Relaxed crystal structures

NaSr2ReO6 (I4/m), relaxed in r2SCAN:
{"group": "I4/m", "cell": {"a": 5.671, "c": 8.24}, "sites": [["Na", "2a", 0, 0, 0], ["Sr", "4d", 0, 0.5, 0.25], ["Re", "2b", 0, 0, 0.5], ["O", "4e", 0, 0, 0.2718], ["O", "8h", 0.2132, 0.3372, 0]]}

LiSr2TcO6 (I4/m), relaxed in r2SCAN:
{"group": "I4/m", "cell": {"a": 5.503, "c": 7.946}, "sites": [["Li", "2a", 0, 0, 0], ["Sr", "4d", 0, 0.5, 0.25], ["Tc", "2b", 0, 0, 0.5], ["O", "4e", 0, 0, 0.2638], ["O", "8h", 0.225, 0.3013, 0]]}

Sr2TaSbO6 (R-3), relaxed in r2SCAN:
{"group": "R-3", "cell": {"a": 5.945, "c": 14.078}, "sites": [["Sb", "3a", 0, 0, 0], ["Ta", "3b", 0, 0, 0.5], ["Sr", "6c", 0, 0, 0.2558], ["O", "18f", 0.5662, 0.969, 0.2482]]}

Sr2ZrTeO6 (R-3), relaxed in r2SCAN:
{"group": "R-3", "cell": {"a": 5.928, "c": 14.254}, "sites": [["Te", "3a", 0, 0, 0], ["Zr", "3b", 0, 0, 0.5], ["Sr", "6c", 0, 0, 0.2521], ["O", "18f", 0.5734, 0.9909, 0.2499]]}

Sr2ZrTiO6 (P4/mmm), relaxed in r2SCAN:
{"group": "P4/mmm", "cell": {"a": 4.047, "c": 8.027}, "sites": [["Ti", "1a", 0, 0, 0], ["Zr", "1b", 0, 0, 0.5], ["Sr", "2h", 0.5, 0.5, 0.236], ["O", "2f", 0, 0.5, 0], ["O", "2e", 0, 0.5, 0.5], ["O", "2g", 0, 0, 0.238]]}

LiSr2ReO6 (Fm-3m), relaxed in r2SCAN:
{"group": "Fm-3m", "cell": {"a": 7.848}, "sites": [["Re", "4a", 0, 0, 0], ["Li", "4b", 0.5, 0.5, 0.5], ["Sr", "8c", 0.25, 0.25, 0.25], ["O", "24e", 0.2383, 0, 0]]}

Sr2TiO3(TeO3) (R3), relaxed in r2SCAN:
{"group": "R3", "cell": {"a": 5.776, "c": 15.002}, "sites": [["Te", "3a", 0, 0, 0.028], ["Ti", "3a", 0, 0, 0.5242], ["Sr", "3a", 0, 0, 0.2822], ["Sr", "3a", 0, 0, 0.7928], ["O", "9b", 0.5697, 0.976, 0.2446], ["O", "9b", 0.4351, -0.0002, 0.757]]}

LiSr2ReO6 (R-3), relaxed in r2SCAN:
{"group": "R-3", "cell": {"a": 5.59, "c": 13.506}, "sites": [["Li", "3a", 0, 0, 0], ["Re", "3b", 0, 0, 0.5], ["Sr", "6c", 0, 0, 0.2494], ["O", "18f", 0.533, 0.9796, 0.2463]]}
